Relaxed structures: P42/n Zr3Si(100) on Fm-3m Cu(100)

1 cell of Zr3Si(100) on 10 of Cu(100), with [001] along [01-3]; the film is strained by +3.9% and +2.6% in the plane and −2.6% along its normal. The learned potential PET-MAD placed the film on the substrate, for up to three pairs of terminations. DFT then relaxed up to 6 Å on each side of the interface, with the rest of the substrate held and the rest of the film rigid, and the same atoms of each slab alone.

The interface (70 Cu, 12 Si and 36 Zr atoms), relaxed in r2SCAN+rVV10:
118
Lattice="2.5239 5.0479 0 -10.0957 5.0479 0 0 0 40.32" pbc="T T F"
Cu -2.524 2.523 6.644
Cu 0 2.523 6.644
Cu -7.572 5.047 6.644
Cu -5.048 5.047 6.644
Cu -2.524 5.047 6.644
Cu 0 5.047 6.644
Cu 2.524 5.047 6.644
Cu -7.572 7.571 6.644
Cu -5.048 7.571 6.644
Cu -2.524 7.571 6.644
Cu -1.263 1.261 8.362
Cu -6.311 3.784 8.362
Cu -3.787 3.784 8.362
Cu -1.263 3.784 8.362
Cu 1.261 3.785 8.362
Cu -8.834 6.308 8.362
Cu -6.31 6.308 8.362
Cu -3.787 6.308 8.362
Cu -1.263 6.308 8.362
Cu -6.31 8.832 8.362
Cu 0.001 0.001 10.14
Cu -5.047 2.525 10.14
Cu -2.523 2.525 10.14
Cu 0.001 2.525 10.14
Cu -7.571 5.049 10.14
Cu -5.047 5.049 10.14
Cu -2.523 5.049 10.14
Cu 0.001 5.049 10.14
Cu -7.571 7.573 10.14
Cu -5.047 7.573 10.14
Cu -1.262 1.262 11.894
Cu -6.31 3.786 11.894
Cu -3.786 3.786 11.894
Cu -1.262 3.786 11.894
Cu 1.262 3.786 11.894
Cu -8.834 6.31 11.894
Cu -6.31 6.31 11.894
Cu -3.786 6.31 11.894
Cu -1.262 6.31 11.894
Cu -6.31 8.834 11.894
Cu -2.495 2.519 13.665
Cu 0.01 2.525 13.679
Cu -10.078 5.042 13.66
Cu -5.076 5.045 13.668
Cu -2.509 5.041 13.704
Cu 0.009 5.028 13.665
Cu -7.593 5.075 13.7
Cu -7.602 7.576 13.675
Cu -5.085 7.596 13.659
Cu -2.516 7.557 13.674
Cu -1.199 1.222 15.391
Cu -3.76 3.744 15.404
Cu -6.341 3.795 15.423
Cu -3.885 6.342 15.363
Cu -1.152 6.26 15.441
Cu -1.19 3.766 15.534
Cu 1.251 3.792 15.478
Cu -8.878 6.338 15.547
Cu -6.377 6.383 15.488
Cu -6.377 8.847 15.466
Cu -2.655 5.119 17.008
Cu -2.497 7.514 17.02
Cu -7.632 4.996 17.138
Cu -5.12 5.08 17.149
Cu -2.248 2.334 17.207
Cu -5.014 7.614 17.357
Cu -7.537 7.675 17.371
Cu 0.191 2.619 17.463
Cu 1.814 5.095 17.481
Zr -0.676 5.073 18.654
Zr -3.671 3.613 18.929
Cu -9.028 5.67 18.959
Zr -6.495 6.072 19.309
Zr -3.49 6.551 19.492
Si -5.432 8.622 19.648
Zr -0.972 1.923 19.825
Zr 1.757 3.572 20.179
Si -3.601 1.816 20.875
Zr -5.594 4.064 21.225
Zr -2.195 4.285 21.49
Zr -8.702 5.422 21.748
Zr -5.284 7.086 22.078
Si 0.047 2.739 22.393
Zr 0.691 5.59 22.6
Zr -2.194 7.055 23.339
Si -4.112 4.838 23.447
Zr -7.543 8.168 23.815
Zr -6.836 4.679 24.112
Zr -1.605 3.993 24.44
Zr 0.269 1.254 24.9
Si -2.699 1.442 25.141
Zr -4.584 6.83 25.235
Zr -4.342 3.695 26.002
Si -6.226 9.085 26.092
Zr 0.899 4.229 26.341
Zr -7.319 6.534 26.795
Zr -2.091 5.849 27.119
Zr -1.385 2.354 27.418
Si -4.809 5.699 27.853
Zr -6.775 3.459 27.989
Zr -9.578 4.864 28.606
Si 1.136 2.712 28.738
Zr -3.6 3.454 29.154
Zr -0.407 4.951 29.448
Zr -6.805 6.289 29.823
Zr -3.577 6.36 30.427
Si -5.437 8.695 30.476
Zr -0.744 1.846 30.571
Si -3.548 1.813 31.404
Zr -8.246 8.672 31.375
Zr -5.494 4.109 31.644
Zr -2.063 4.154 32.216
Zr -8.589 5.606 32.349
Zr -5.592 7.232 32.707
Si 0.033 2.723 33.21
Zr 0.655 5.775 33.232
Si -4.048 5.241 33.627
Zr -2.214 7.218 33.728

The strained slab of P42/n Zr3Si(100) alone (12 Si and 36 Zr atoms), relaxed in r2SCAN+rVV10:
48
Lattice="2.5239 5.0479 0 -10.0957 5.0479 0 0 0 28.8" pbc="T T F"
Zr -3.278 3.472 6.893
Zr -0.581 4.945 7.13
Zr -6.867 6.281 7.492
Zr -3.589 6.417 7.79
Zr -0.745 1.891 8.034
Si -5.448 8.619 7.96
Zr -8.223 8.665 8.758
Si -3.584 1.854 8.997
Zr -5.461 4.116 9.114
Zr -2.196 4.26 9.66
Zr -8.568 5.56 9.98
Zr -5.379 6.992 10.255
Si 0.002 2.773 10.672
Zr 0.645 5.659 10.812
Zr -2.223 7.059 11.483
Si -4.165 4.811 11.602
Zr -7.576 8.162 12.021
Zr -6.87 4.672 12.318
Zr -1.639 3.986 12.646
Zr 0.236 1.247 13.106
Si -2.733 1.436 13.347
Zr -4.617 6.823 13.442
Zr -4.375 3.688 14.208
Si -6.259 9.079 14.298
Zr 0.866 4.222 14.547
Zr -7.353 6.527 15.001
Zr -2.125 5.842 15.325
Zr -1.418 2.348 15.624
Si -4.843 5.692 16.059
Zr -6.809 3.452 16.195
Zr -9.611 4.857 16.812
Si 1.103 2.705 16.944
Zr -3.634 3.447 17.36
Zr -0.44 4.944 17.654
Zr -6.838 6.282 18.029
Zr -3.611 6.353 18.633
Si -5.471 8.688 18.682
Zr -0.777 1.839 18.777
Si -3.581 1.806 19.611
Zr -8.279 8.665 19.581
Zr -5.528 4.102 19.85
Zr -2.096 4.147 20.422
Zr -8.623 5.599 20.555
Zr -5.626 7.225 20.913
Si -0.001 2.716 21.416
Zr 0.622 5.768 21.438
Si -4.082 5.234 21.833
Zr -2.247 7.211 21.934

The interface (70 Cu, 12 Si and 36 Zr atoms), relaxed in r2SCAN+rVV10:
118
Lattice="2.5239 5.0479 0 -10.0957 5.0479 0 0 0 40.32" pbc="T T F"
Cu -2.524 2.523 6.643
Cu 0 2.523 6.643
Cu -7.572 5.047 6.643
Cu -5.048 5.047 6.643
Cu -2.524 5.047 6.643
Cu 0 5.047 6.643
Cu 2.524 5.047 6.643
Cu -7.572 7.571 6.643
Cu -5.048 7.571 6.643
Cu -2.524 7.571 6.643
Cu -1.263 1.261 8.361
Cu -6.311 3.784 8.361
Cu -3.787 3.784 8.361
Cu -1.263 3.784 8.361
Cu 1.261 3.785 8.361
Cu -8.834 6.308 8.361
Cu -6.31 6.308 8.361
Cu -3.787 6.308 8.361
Cu -1.263 6.308 8.361
Cu -6.31 8.832 8.361
Cu 0.001 0.001 10.138
Cu -5.047 2.525 10.138
Cu -2.523 2.525 10.138
Cu 0.001 2.525 10.138
Cu -7.571 5.049 10.138
Cu -5.047 5.049 10.138
Cu -2.523 5.049 10.138
Cu 0.001 5.049 10.138
Cu -7.571 7.573 10.138
Cu -5.047 7.573 10.138
Cu -1.262 1.262 11.892
Cu -6.31 3.786 11.892
Cu -3.786 3.786 11.892
Cu -1.262 3.786 11.892
Cu 1.262 3.786 11.892
Cu -8.834 6.31 11.892
Cu -6.31 6.31 11.892
Cu -3.786 6.31 11.892
Cu -1.262 6.31 11.892
Cu -6.31 8.834 11.892
Cu -0.009 2.521 13.646
Cu -7.523 7.548 13.643
Cu -2.588 2.537 13.662
Cu -5.067 2.552 13.709
Cu -7.539 5.023 13.67
Cu -5.045 5.053 13.689
Cu -2.556 5.091 13.689
Cu -0.02 5.058 13.685
Cu -5 7.555 13.683
Cu -7.554 10.084 13.655
Cu 1.317 3.712 15.348
Cu -1.365 3.765 15.344
Cu -1.272 1.285 15.385
Cu -8.78 6.298 15.375
Cu -6.24 8.787 15.438
Cu -6.286 3.791 15.532
Cu -6.239 6.316 15.455
Cu -1.341 6.39 15.493
Cu -3.852 3.904 15.558
Cu -3.786 6.316 15.606
Cu -0.043 4.922 16.868
Cu -7.534 10.063 17.036
Cu 0.079 2.401 17.159
Cu -2.59 2.625 17.159
Cu -7.505 5.149 17.158
Cu -7.585 7.632 17.282
Cu -5.095 2.616 17.419
Cu -5.04 7.595 17.359
Cu -2.483 5.236 17.608
Cu -5.043 5.067 17.66
Si -1.016 3.686 18.701
Zr -1.593 0.917 18.949
Si -6.58 6.482 19.093
Zr -6.219 9.278 19.252
Zr -3.58 3.428 19.668
Zr -3.904 6.592 19.871
Zr 1.07 2.404 20.043
Zr -6.233 4.547 20.993
Zr -0.993 5.025 20.998
Si 2.009 4.874 21.113
Zr -6.426 7.629 21.787
Si -2.106 7.361 21.938
Zr -1.617 2.174 22.104
Zr -3.557 4.863 22.624
Zr -8.673 5.472 22.975
Zr 0.67 3.935 23.333
Si -6.008 5.689 23.689
Zr -4.064 7.921 23.822
Zr -1.255 6.522 24.437
Si -1.869 3.61 24.575
Zr -7.236 7.917 25.008
Zr -0.356 1.341 25.305
Zr -4.043 5.114 25.633
Zr -7.36 4.97 26.092
Si -2.904 7.757 26.333
Zr 0.013 4.433 26.428
Zr -2.64 2.746 27.194
Si -7.293 9.521 27.284
Zr -5.357 7.259 27.533
Zr -8.678 7.116 27.987
Zr -2.267 5.839 28.312
Zr -5.486 4.308 28.611
Si -0.751 3.585 29.036
Zr 1.129 5.716 29.157
Zr -6.113 9.338 29.822
Si -6.701 6.528 29.951
Zr -3.232 3.252 30.392
Zr -3.991 6.618 30.664
Zr 0.885 2.355 30.961
Zr -0.964 5.007 31.54
Si 1.984 4.897 31.664
Zr -6.19 4.514 31.842
Zr -6.475 7.689 32.573
Si -4.564 2.323 32.67
Zr -1.664 2.159 32.836
Zr -3.52 4.834 33.183
Zr -8.776 5.743 33.501
Zr 0.859 3.669 33.77

The strained slab of P42/n Zr3Si(100) alone (12 Si and 36 Zr atoms), relaxed in r2SCAN+rVV10:
48
Lattice="2.5239 5.0479 0 -10.0957 5.0479 0 0 0 28.8" pbc="T T F"
Zr 0.987 5.609 6.919
Si -1.002 3.184 7.076
Zr -6.174 9.298 7.33
Si -6.636 6.562 7.36
Zr -3.55 3.356 7.866
Zr -4.015 6.656 8.229
Zr 1.103 2.311 8.403
Zr -0.983 5.104 8.979
Zr -6.275 4.567 9.209
Si 2.041 4.904 9.208
Zr -6.411 7.708 10.026
Si -4.59 2.335 10.113
Zr -1.609 2.21 10.16
Zr -3.482 4.877 10.78
Zr -8.675 5.552 11.157
Zr 0.666 3.95 11.44
Si -5.975 5.691 11.857
Zr -4.031 7.922 11.99
Zr -1.222 6.523 12.605
Si -1.836 3.611 12.743
Zr -7.203 7.919 13.176
Zr -0.323 1.343 13.473
Zr -4.01 5.116 13.801
Zr -7.326 4.971 14.26
Si -5.394 2.71 14.501
Zr 0.047 4.435 14.596
Zr -2.607 2.748 15.362
Si -7.259 9.522 15.452
Zr -5.324 7.261 15.701
Zr -8.644 7.117 16.155
Zr -2.234 5.84 16.479
Zr -5.453 4.309 16.778
Si -0.717 3.586 17.204
Zr 1.163 5.718 17.325
Zr -6.079 9.339 17.99
Si -6.667 6.529 18.119
Zr -3.199 3.254 18.56
Zr -3.957 6.619 18.832
Zr 0.919 2.357 19.128
Zr -0.931 5.008 19.707
Si 2.018 4.899 19.832
Zr -6.157 4.516 20.01
Zr -6.441 7.69 20.741
Si -4.53 2.324 20.838
Zr -1.631 2.161 21.003
Zr -3.486 4.836 21.351
Zr -8.743 5.745 21.669
Zr 0.892 3.671 21.938

The interface (70 Cu, 12 Si and 36 Zr atoms), relaxed in r2SCAN+rVV10:
118
Lattice="2.5239 5.0479 0 -10.0957 5.0479 0 0 0 40.32" pbc="T T F"
Cu -2.524 2.523 6.575
Cu 0 2.523 6.575
Cu -7.572 5.047 6.575
Cu -5.048 5.047 6.575
Cu -2.524 5.047 6.575
Cu 0 5.047 6.575
Cu 2.524 5.047 6.575
Cu -7.572 7.571 6.575
Cu -5.048 7.571 6.575
Cu -2.524 7.571 6.575
Cu -1.263 1.261 8.293
Cu -6.311 3.784 8.293
Cu -3.787 3.784 8.293
Cu -1.263 3.784 8.293
Cu 1.261 3.785 8.293
Cu -8.834 6.308 8.293
Cu -6.31 6.308 8.293
Cu -3.787 6.308 8.293
Cu -1.263 6.308 8.293
Cu -6.31 8.832 8.293
Cu 0.001 0.001 10.071
Cu -5.047 2.525 10.071
Cu -2.523 2.525 10.071
Cu 0.001 2.525 10.071
Cu -7.571 5.049 10.071
Cu -5.047 5.049 10.071
Cu -2.523 5.049 10.071
Cu 0.001 5.049 10.071
Cu -7.571 7.573 10.071
Cu -5.047 7.573 10.071
Cu -1.262 1.262 11.825
Cu -6.31 3.786 11.825
Cu -3.786 3.786 11.825
Cu -1.262 3.786 11.825
Cu 1.262 3.786 11.825
Cu -8.834 6.31 11.825
Cu -6.31 6.31 11.825
Cu -3.786 6.31 11.825
Cu -1.262 6.31 11.825
Cu -6.31 8.834 11.825
Cu -0.003 0.018 13.586
Cu -2.537 2.517 13.584
Cu -0.001 2.529 13.59
Cu -2.534 5.046 13.619
Cu -7.568 5.06 13.624
Cu -5.03 5.06 13.613
Cu -0.02 5.054 13.604
Cu -7.561 7.568 13.583
Cu -5.052 7.582 13.642
Cu -2.525 7.554 13.613
Cu -1.278 1.287 15.329
Cu -6.256 3.809 15.332
Cu -1.294 3.757 15.349
Cu 1.282 3.769 15.316
Cu -3.753 3.707 15.41
Cu -6.328 6.342 15.423
Cu -3.768 6.283 15.43
Cu -1.286 6.317 15.438
Cu -8.845 6.356 15.391
Cu -6.381 8.907 15.376
Cu 0.042 4.953 16.951
Cu -5.062 7.728 16.966
Cu -4.964 4.919 17.104
Cu -7.642 5.163 17.139
Cu -0.111 0.142 17.198
Cu -0.028 2.553 17.16
Cu -2.462 2.451 17.31
Cu -2.469 4.935 17.255
Cu -7.681 7.739 17.309
Cu -2.533 7.362 17.439
Si -6.462 3.786 18.748
Zr -5.928 6.485 18.994
Zr -0.632 5.678 19.275
Zr -3.741 3.804 19.483
Zr -9.053 4.58 19.519
Zr -0.68 2.325 19.873
Zr -3.367 6.749 20.44
Si -8.014 7.142 20.47
Si -1.791 4.458 21.377
Zr -6.378 4.788 21.362
Zr 1.118 4.368 21.613
Zr -3.219 1.988 22.04
Zr -5.996 7.713 22.375
Zr -9.289 6.174 22.694
Si -3.259 7.824 23.13
Zr -3.852 5.043 23.236
Zr -1.045 3.638 23.892
Si 0.865 5.774 24.03
Zr -7.026 5.033 24.462
Zr -7.717 8.553 24.759
Zr -3.833 2.23 25.087
Zr -4.625 7.134 25.547
Si -2.693 4.873 25.788
Zr 0.224 1.549 25.883
Zr 0.094 4.91 26.649
Si -7.082 6.637 26.739
Zr -5.147 4.375 26.988
Zr -5.943 9.279 27.442
Zr -2.057 2.955 27.766
Zr -2.752 6.472 28.065
Si -0.546 0.691 28.5
Zr 1.366 2.822 28.636
Zr -5.919 6.478 29.243
Si -6.474 3.667 29.368
Zr -0.526 5.367 29.905
Zr -3.767 3.759 30.158
Zr -8.985 4.494 30.454
Zr -0.74 2.085 30.999
Si -7.897 7.059 31.144
Zr -3.488 6.706 31.217
Zr -6.244 4.821 32.013
Si -1.84 4.421 32.188
Zr 1.07 4.271 32.327
Zr -3.32 1.928 32.787
Zr -5.894 7.749 32.998
Zr -9.052 5.881 33.24
Zr -3.812 5.201 33.817
Si -3.191 7.868 33.831

The strained slab of P42/n Zr3Si(100) alone (12 Si and 36 Zr atoms), relaxed in r2SCAN+rVV10:
48
Lattice="2.5239 5.0479 0 -10.0957 5.0479 0 0 0 28.8" pbc="T T F"
Si -6.571 3.649 6.818
Zr -5.92 6.348 6.794
Zr -0.722 5.694 7.444
Zr -3.851 3.778 7.631
Zr -8.954 4.516 7.913
Zr -0.748 2.248 8.32
Si -7.913 7.136 8.456
Zr -3.535 6.731 8.662
Zr -6.232 4.87 9.429
Si -1.869 4.494 9.533
Zr 1.081 4.399 9.681
Zr -3.298 2.01 10.204
Zr -6.001 7.803 10.534
Zr -9.263 6.177 10.757
Si -3.285 7.904 11.282
Zr -3.861 5.087 11.42
Zr -1.047 3.681 12.027
Si 0.863 5.816 12.165
Zr -7.028 5.076 12.598
Zr -7.719 8.596 12.895
Zr -3.835 2.273 13.223
Zr -4.627 7.177 13.682
Si -2.695 4.915 13.923
Zr 0.222 1.592 14.018
Zr 0.092 4.953 14.784
Si -7.084 6.68 14.874
Zr -5.149 4.418 15.123
Zr -8.469 4.274 15.577
Zr -2.059 2.998 15.901
Zr -2.754 6.514 16.2
Si -0.548 0.733 16.635
Zr 1.364 2.865 16.771
Zr -5.921 6.521 17.378
Si -6.476 3.71 17.503
Zr -0.528 5.409 18.04
Zr -3.769 3.801 18.293
Zr -8.987 4.537 18.59
Zr -0.742 2.128 19.134
Si -7.899 7.101 19.279
Zr -3.49 6.749 19.352
Zr -6.246 4.864 20.148
Si -1.842 4.464 20.323
Zr 1.069 4.313 20.462
Zr -3.322 1.971 20.922
Zr -5.896 7.792 21.133
Zr -9.053 5.924 21.376
Si -5.716 2.863 21.967
Zr -3.814 5.244 21.952
